Relaxed structures from a DFT study of interstitial K at the 30° Shockley partial in Si (Fd-3m)

They can include metastable forms and reference structures, such as a clean host or a free molecule. Learned potentials proposed many of the starting structures, and made any amorphous part.

The defect in the dipole's cell (KSi576), relaxed in r2SCAN:
577
Lattice="20.5541 -18.8822 0.9265 19.5229 18.8822 -0.7957 0 0 15.3992" pbc="T T T"
Si 11.993 9.029 -0.318
Si 27.567 9.82 -0.267
Si 16.497 5.888 -0.155
Si 25.377 6.671 -0.186
Si 25.361 9.02 -0.19
Si 14.232 9.81 -0.203
Si 14.261 12.178 -0.178
Si 21.011 2.741 -0.056
Si 16.547 3.532 -0.09
Si 23.218 3.532 -0.085
Si 23.167 5.884 -0.135
Si 18.721 6.668 -0.13
Si 18.705 9.024 -0.142
Si 20.928 9.807 -0.139
Si 20.94 12.163 -0.106
Si 23.16 12.949 -0.132
Si 16.503 12.952 -0.113
Si 23.197 15.305 -0.063
Si 16.567 15.31 -0.034
Si 18.808 16.108 -0.012
Si 12.381 -0.414 0.143
Si 14.551 0.388 0.069
Si 21.113 0.387 0.052
Si 12.425 -2.781 0.27
Si 25.746 -2.752 0.25
Si 28.085 -6.659 0.401
Si 10.29 -6.038 0.438
Si 10.287 -3.729 0.439
Si 30.32 -3.457 0.446
Si 30.327 -5.847 0.502
Si 8.05 -6.73 0.556
Si 5.881 -2.774 0.674
Si 32.639 -2.74 0.877
Si 5.958 -0.394 0.853
Si 3.795 0.41 0.945
Si 39.558 -0.406 1.074
Si 37.367 0.403 1.132
Si 4.07 2.764 1.168
Si 6.338 3.529 1.248
Si 6.382 5.894 1.323
Si 33.124 3.602 1.443
Si 32.998 -0.393 1.466
Si 33.139 5.943 1.486
Si 8.63 6.648 1.52
Si 28.701 6.705 1.6
Si 28.69 9.046 1.626
Si 10.878 9.84 1.58
Si 9.189 -0.626 1.72
Si 10.951 2.693 1.681
Si 30.924 2.846 1.665
Si 13.135 5.879 1.679
Si 26.501 5.895 1.724
Si 15.356 9.03 1.735
Si 24.251 9.8 1.744
Si 24.34 2.746 1.838
Si 13.173 3.516 1.761
Si 26.54 3.541 1.769
Si 19.838 5.882 1.803
Si 15.365 6.668 1.754
Si 22.054 6.666 1.79
Si 22.035 9.018 1.782
Si 17.588 9.809 1.781
Si 24.255 12.148 1.773
Si 17.61 12.168 1.814
Si 19.839 12.953 1.829
Si 24.464 0.393 1.929
Si 17.674 2.743 1.857
Si 19.89 3.528 1.858
Si 19.893 15.31 1.905
Si 22.118 16.107 1.886
Si 15.595 -0.403 2.041
Si 22.261 -0.403 1.969
Si 28.843 -0.355 1.954
Si 11.248 0.367 2.04
Si 17.798 0.391 1.999
Si 17.97 -16.111 2.103
Si 20.197 -15.318 2.084
Si 20.176 -3.538 2.114
Si 15.727 -2.756 2.131
Si 22.392 -2.754 2.117
Si 20.245 -12.961 2.156
Si 15.827 -12.159 2.21
Si 22.476 -12.178 2.172
Si 15.825 -9.81 2.234
Si 22.491 -9.818 2.201
Si 18.041 -9.028 2.197
Si 24.724 -9.04 2.248
Si 18.017 -6.675 2.184
Si 24.711 -6.678 2.224
Si 13.572 -5.909 2.246
Si 20.234 -5.892 2.173
Si 13.529 -3.556 2.196
Si 26.898 -3.525 2.213
Si 11.389 -9.07 2.349
Si 26.943 -5.888 2.302
Si 9.173 -2.886 2.331
Si 29.122 -2.695 2.301
Si 29.203 -9.851 2.403
Si 11.377 -6.731 2.373
Si 30.953 0.606 2.416
Si 31.453 -6.659 2.468
Si 6.944 -5.958 2.499
Si 6.964 -3.619 2.548
Si 33.706 -5.918 2.673
Si 7.261 0.364 2.702
Si 33.77 -3.556 2.78
Si 36.034 -2.776 2.834
Si 2.726 -0.406 2.863
Si 0.537 0.401 2.919
Si 36.353 -0.428 3.077
Si 7.482 2.705 3.155
Si 34.222 0.415 3.272
Si 34.218 2.794 3.333
Si 32.03 6.715 3.427
Si 9.752 3.432 3.538
Si 29.79 3.71 3.54
Si 9.755 5.824 3.478
Si 29.79 6.021 3.538
Si 11.993 9.028 3.534
Si 11.989 6.648 3.578
Si 27.581 9.807 3.577
Si 14.315 2.734 3.726
Si 27.644 2.781 3.7
Si 16.491 5.884 3.695
Si 23.176 5.885 3.711
Si 18.716 6.666 3.72
Si 25.387 6.675 3.657
Si 18.704 9.023 3.707
Si 25.366 9.025 3.656
Si 14.232 9.808 3.652
Si 20.928 9.809 3.71
Si 14.259 12.175 3.684
Si 20.946 12.165 3.742
Si 16.501 12.95 3.745
Si 23.168 12.952 3.714
Si 27.685 0.419 3.832
Si 21.018 2.743 3.79
Si 16.539 3.526 3.761
Si 23.225 3.532 3.761
Si 16.563 15.308 3.832
Si 23.219 15.309 3.782
Si 18.801 16.105 3.848
Si 18.948 -0.397 3.915
Si 25.517 -0.4 3.894
Si 14.438 0.385 3.948
Si 21.15 0.39 3.889
Si 21.283 -16.114 4.002
Si 23.525 -15.321 4.026
Si 19.055 -2.751 4.028
Si 12.227 -0.431 4.049
Si 16.903 -15.302 4.057
Si 23.582 -12.962 4.1
Si 16.928 -12.948 4.119
Si 19.148 -12.167 4.091
Si 19.152 -9.812 4.119
Si 21.375 -9.032 4.123
Si 21.353 -6.676 4.106
Si 16.905 -5.894 4.109
Si 23.579 -5.897 4.134
Si 16.849 -3.541 4.055
Si 23.523 -3.541 4.063
Si 12.418 -2.777 4.126
Si 25.743 -2.745 4.101
Si 25.824 -12.188 4.165
Si 12.511 -9.835 4.246
Si 25.848 -9.82 4.186
Si 14.716 -9.03 4.168
Si 14.695 -6.681 4.159
Si 28.088 -9.039 4.301
Si 28.093 -6.659 4.252
Si 10.246 -5.917 4.294
Si 10.228 -3.556 4.303
Si 30.345 -3.451 4.286
Si 8.047 -6.728 4.405
Si 30.332 -5.84 4.352
Si 5.922 -2.793 4.516
Si 6.138 -0.431 4.641
Si 32.63 -2.734 4.679
Si 3.932 0.391 4.75
Si 30.942 0.621 4.818
Si 39.529 -0.411 4.975
Si 4.09 2.755 5.008
Si 32.996 -0.409 5.092
Si 37.349 0.397 5.052
Si 6.353 3.518 5.081
Si 6.39 5.887 5.164
Si 33.137 3.628 5.272
Si 33.144 5.962 5.333
Si 30.933 2.89 5.386
Si 8.635 6.646 5.365
Si 10.876 9.841 5.431
Si 10.923 2.678 5.546
Si 13.126 5.867 5.532
Si 28.691 6.727 5.495
Si 28.687 9.062 5.499
Si 13.158 3.5 5.615
Si 26.527 3.558 5.622
Si 19.839 5.884 5.649
Si 26.492 5.908 5.581
Si 15.359 6.659 5.607
Si 22.055 6.667 5.634
Si 15.356 9.021 5.586
Si 22.034 9.018 5.629
Si 17.589 9.803 5.631
Si 24.25 9.8 5.591
Si 24.25 12.147 5.627
Si 28.96 -0.365 5.681
Si 17.677 2.745 5.702
Si 24.332 2.749 5.694
Si 19.891 3.53 5.703
Si 17.615 12.162 5.663
Si 19.844 12.95 5.677
Si 22.131 16.107 5.729
Si 15.626 -0.403 5.845
Si 22.236 -0.402 5.841
Si 17.818 0.393 5.817
Si 24.43 0.396 5.811
Si 19.903 15.307 5.752
Si 20.196 -15.315 5.944
Si 17.971 -16.113 5.966
Si 20.244 -12.958 6.01
Si 22.474 -12.172 6.026
Si 18.044 -9.024 6.049
Si 18.017 -6.672 6.037
Si 20.233 -5.891 6.025
Si 13.535 -3.558 6.044
Si 20.174 -3.537 5.965
Si 15.731 -2.756 5.972
Si 22.389 -2.753 5.968
Si 11.093 0.347 5.99
Si 15.833 -12.15 6.056
Si 15.827 -9.802 6.084
Si 22.492 -9.813 6.052
Si 24.726 -9.034 6.099
Si 24.716 -6.671 6.073
Si 13.578 -5.91 6.088
Si 26.95 -5.879 6.147
Si 26.913 -3.513 6.058
Si 29.148 -2.692 6.131
Si 11.388 -9.068 6.174
Si 11.381 -6.732 6.174
Si 29.204 -9.853 6.252
Si 31.447 -6.659 6.318
Si 9.147 -2.876 6.309
Si 6.938 -5.962 6.353
Si 6.947 -3.625 6.427
Si 33.693 -5.903 6.525
Si 33.738 -3.536 6.616
Si 36.001 -2.767 6.685
Si 2.796 -0.407 6.667
Si 0.607 0.399 6.739
Si 7.096 0.392 6.656
Si 36.18 -0.405 6.947
Si 9.146 -0.623 6.965
Si 7.453 2.722 7.026
Si 33.979 0.422 7.074
Si 34.169 2.787 7.175
Si 9.748 5.829 7.332
Si 32.028 6.725 7.275
Si 9.736 3.441 7.395
Si 29.833 3.574 7.369
Si 29.823 5.927 7.381
Si 11.986 6.648 7.429
Si 11.993 9.027 7.381
Si 27.566 9.824 7.431
Si 27.646 2.776 7.535
Si 16.497 5.888 7.545
Si 25.371 6.682 7.507
Si 25.358 9.027 7.507
Si 14.232 9.808 7.498
Si 14.26 12.176 7.523
Si 27.81 0.428 7.591
Si 14.329 2.735 7.573
Si 21.006 2.743 7.64
Si 16.547 3.532 7.61
Si 23.211 3.536 7.609
Si 23.163 5.888 7.562
Si 18.722 6.668 7.57
Si 18.706 9.023 7.559
Si 20.93 9.806 7.561
Si 20.942 12.162 7.595
Si 23.162 12.948 7.568
Si 16.503 12.951 7.587
Si 23.2 15.303 7.638
Si 25.605 -0.396 7.71
Si 21.099 0.389 7.741
Si 16.564 15.31 7.666
Si 18.807 16.106 7.689
Si 21.3 -16.115 7.848
Si 12.382 -0.414 7.843
Si 18.9 -0.399 7.771
Si 14.552 0.388 7.768
Si 16.872 -15.314 7.906
Si 23.539 -15.323 7.868
Si 23.588 -12.964 7.945
Si 19.138 -12.172 7.943
Si 16.84 -3.539 7.906
Si 23.527 -3.536 7.909
Si 19.046 -2.751 7.877
Si 25.751 -2.743 7.943
Si 16.916 -12.957 7.969
Si 25.83 -12.194 8.01
Si 19.15 -9.815 7.969
Si 25.849 -9.825 8.034
Si 14.71 -9.031 8.019
Si 21.374 -9.032 7.973
Si 14.685 -6.683 8.012
Si 21.356 -6.675 7.955
Si 16.895 -5.892 7.961
Si 23.582 -5.894 7.982
Si 12.426 -2.781 7.969
Si 12.495 -9.813 8.097
Si 28.087 -9.041 8.149
Si 28.088 -6.661 8.101
Si 10.29 -6.037 8.137
Si 10.288 -3.729 8.139
Si 30.327 -3.447 8.138
Si 30.323 -5.838 8.204
Si 8.05 -6.727 8.255
Si 5.884 -2.776 8.375
Si 32.598 -2.722 8.535
Si 5.963 -0.396 8.556
Si 3.801 0.408 8.65
Si 39.563 -0.409 8.778
Si 37.373 0.397 8.834
Si 4.072 2.763 8.869
Si 6.34 3.529 8.948
Si 32.836 -0.383 8.982
Si 6.382 5.893 9.023
Si 33.116 3.617 9.133
Si 33.135 5.954 9.18
Si 8.631 6.647 9.22
Si 30.9 2.901 9.324
Si 28.692 6.724 9.304
Si 28.686 9.06 9.33
Si 10.877 9.837 9.279
Si 9.192 -0.627 9.421
Si 10.952 2.692 9.381
Si 13.136 5.878 9.379
Si 26.491 5.914 9.419
Si 15.356 9.03 9.436
Si 24.251 9.801 9.445
Si 24.329 2.751 9.532
Si 13.174 3.516 9.461
Si 26.521 3.566 9.453
Si 19.838 5.882 9.503
Si 15.365 6.668 9.455
Si 22.054 6.666 9.491
Si 22.036 9.018 9.483
Si 17.589 9.808 9.481
Si 24.256 12.148 9.475
Si 17.609 12.167 9.513
Si 19.839 12.952 9.529
Si 28.809 -0.382 9.568
Si 24.427 0.397 9.601
Si 17.674 2.743 9.557
Si 19.89 3.528 9.558
Si 19.892 15.309 9.605
Si 22.118 16.106 9.587
Si 15.595 -0.402 9.742
Si 22.235 -0.402 9.656
Si 11.251 0.366 9.741
Si 17.799 0.391 9.7
Si 17.972 -16.115 9.802
Si 20.198 -15.319 9.785
Si 20.172 -3.538 9.81
Si 15.727 -2.755 9.831
Si 22.385 -2.753 9.81
Si 30.873 0.627 9.848
Si 20.245 -12.962 9.856
Si 15.825 -12.155 9.908
Si 22.475 -12.179 9.872
Si 15.825 -9.807 9.933
Si 22.49 -9.819 9.901
Si 18.041 -9.027 9.896
Si 24.723 -9.041 9.947
Si 18.016 -6.675 9.883
Si 24.709 -6.679 9.922
Si 13.573 -5.907 9.947
Si 20.233 -5.892 9.872
Si 13.53 -3.554 9.896
Si 26.894 -3.528 9.907
Si 26.939 -5.89 9.998
Si 9.175 -2.887 10.032
Si 29.117 -2.701 9.985
Si 29.202 -9.853 10.102
Si 11.388 -9.065 10.051
Si 11.377 -6.727 10.074
Si 31.45 -6.663 10.16
Si 6.945 -5.96 10.201
Si 6.966 -3.621 10.25
Si 33.698 -5.907 10.365
Si 33.744 -3.542 10.445
Si 7.265 0.363 10.404
Si 36.013 -2.776 10.524
Si 2.726 -0.408 10.565
Si 0.537 0.399 10.62
Si 36.291 -0.421 10.748
Si 34.128 0.396 10.828
Si 7.483 2.705 10.856
Si 34.2 2.773 11.009
Si 32.026 6.713 11.126
Si 9.752 3.433 11.239
Si 29.778 3.716 11.224
Si 9.755 5.824 11.178
Si 29.784 6.025 11.236
Si 11.993 9.029 11.232
Si 11.99 6.649 11.278
Si 14.23 9.814 11.35
Si 27.582 9.807 11.286
Si 27.589 0.444 11.384
Si 14.316 2.734 11.427
Si 27.623 2.803 11.374
Si 16.491 5.884 11.396
Si 23.175 5.885 11.413
Si 18.717 6.666 11.421
Si 25.386 6.678 11.36
Si 18.705 9.023 11.407
Si 25.366 9.026 11.359
Si 20.929 9.808 11.411
Si 14.254 12.184 11.377
Si 20.946 12.165 11.442
Si 16.497 12.953 11.441
Si 23.169 12.951 11.416
Si 21.017 2.743 11.491
Si 16.54 3.526 11.463
Si 23.223 3.532 11.461
Si 16.553 15.312 11.521
Si 23.219 15.308 11.482
Si 18.793 16.106 11.543
Si 18.948 -0.397 11.617
Si 25.454 -0.406 11.564
Si 21.15 0.39 11.59
Si 21.283 -16.115 11.702
Si 16.888 -15.312 11.747
Si 23.525 -15.322 11.727
Si 19.055 -2.751 11.727
Si 14.44 0.385 11.65
Si 16.92 -12.957 11.814
Si 23.581 -12.963 11.8
Si 19.141 -12.173 11.789
Si 19.147 -9.817 11.818
Si 21.371 -9.036 11.822
Si 21.349 -6.68 11.805
Si 16.904 -5.894 11.809
Si 23.574 -5.901 11.831
Si 16.849 -3.542 11.755
Si 23.509 -3.546 11.757
Si 12.419 -2.777 11.827
Si 25.725 -2.747 11.786
Si 12.229 -0.431 11.75
Si 25.823 -12.189 11.865
Si 12.51 -9.837 11.947
Si 25.846 -9.822 11.885
Si 14.715 -9.032 11.868
Si 14.695 -6.682 11.86
Si 28.09 -6.662 11.948
Si 28.086 -9.041 11.999
Si 10.247 -5.918 11.996
Si 30.33 -5.846 12.045
Si 10.229 -3.556 12.004
Si 30.34 -3.458 11.969
Si 8.048 -6.729 12.11
Si 5.923 -2.794 12.216
Si 30.865 0.603 12.249
Si 6.138 -0.432 12.341
Si 32.625 -2.73 12.366
Si 3.932 0.391 12.45
Si 32.963 -0.383 12.704
Si 39.502 -0.408 12.662
Si 37.311 0.4 12.724
Si 4.09 2.755 12.707
Si 6.352 3.519 12.781
Si 6.39 5.887 12.864
Si 30.916 2.833 13.043
Si 33.123 3.593 12.957
Si 33.136 5.936 13.027
Si 8.635 6.647 13.065
Si 10.876 9.841 13.13
Si 28.797 -0.374 13.191
Si 10.924 2.679 13.246
Si 13.126 5.868 13.232
Si 28.698 6.709 13.206
Si 28.69 9.049 13.206
Si 13.159 3.501 13.316
Si 26.528 3.552 13.32
Si 26.494 5.902 13.282
Si 15.359 6.661 13.305
Si 22.056 6.665 13.337
Si 15.355 9.024 13.283
Si 22.035 9.017 13.331
Si 17.588 9.805 13.33
Si 24.25 9.798 13.295
Si 24.251 12.145 13.328
Si 17.679 2.744 13.403
Si 24.332 2.748 13.394
Si 19.894 3.528 13.406
Si 19.84 5.882 13.35
Si 17.613 12.164 13.36
Si 19.842 12.952 13.375
Si 19.899 15.31 13.447
Si 22.127 16.108 13.426
Si 15.629 -0.403 13.547
Si 22.238 -0.403 13.545
Si 17.823 0.392 13.522
Si 24.432 0.396 13.514
Si 20.188 -15.318 13.64
Si 17.959 -16.114 13.659
Si 20.24 -12.961 13.708
Si 22.47 -12.176 13.725
Si 18.039 -9.03 13.748
Si 18.014 -6.677 13.737
Si 20.231 -5.894 13.725
Si 13.536 -3.559 13.745
Si 20.172 -3.539 13.665
Si 26.873 -3.529 13.749
Si 15.732 -2.757 13.673
Si 22.387 -2.755 13.668
Si 11.093 0.347 13.69
Si 15.824 -12.162 13.753
Si 15.822 -9.812 13.783
Si 22.488 -9.817 13.751
Si 24.722 -9.04 13.798
Si 24.708 -6.678 13.772
Si 13.578 -5.912 13.789
Si 26.941 -5.892 13.843
Si 29.095 -2.71 13.782
Si 11.389 -9.073 13.876
Si 11.381 -6.735 13.875
Si 29.203 -9.852 13.95
Si 31.448 -6.658 14.012
Si 9.147 -2.875 14.009
Si 6.938 -5.962 14.056
Si 6.947 -3.624 14.128
Si 33.692 -5.897 14.223
Si 33.738 -3.526 14.313
Si 36.003 -2.77 14.382
Si 2.784 -0.405 14.361
Si 0.591 0.4 14.428
Si 7.096 0.393 14.355
Si 36.175 -0.408 14.634
Si 9.146 -0.623 14.664
Si 7.453 2.723 14.725
Si 33.977 0.417 14.781
Si 34.165 2.783 14.874
K 30.9 -0.346 15.027
Si 9.748 5.83 15.031
Si 32.032 6.705 14.975
Si 9.736 3.442 15.094
Si 29.852 3.507 15.076
Si 29.838 5.881 15.083
Si 11.985 6.649 15.128
Si 27.647 2.76 15.233
Si 27.808 0.412 15.282
Si 14.329 2.735 15.272
Si 25.607 -0.407 15.42
Si 21.295 -16.114 15.544
Si 18.91 -0.4 15.477
Si 16.868 -15.315 15.603
Si 23.536 -15.323 15.566
Si 23.587 -12.964 15.643
Si 19.136 -12.174 15.641
Si 16.841 -3.541 15.607
Si 23.522 -3.541 15.611
Si 19.048 -2.753 15.579
Si 16.913 -12.958 15.667
Si 25.83 -12.194 15.709
Si 19.148 -9.818 15.668
Si 25.849 -9.824 15.733
Si 14.708 -9.039 15.718
Si 21.373 -9.034 15.673
Si 14.684 -6.688 15.712
Si 21.354 -6.678 15.656
Si 16.894 -5.895 15.661
Si 23.581 -5.897 15.682
Si 12.495 -9.828 15.797
Si 28.088 -9.041 15.849
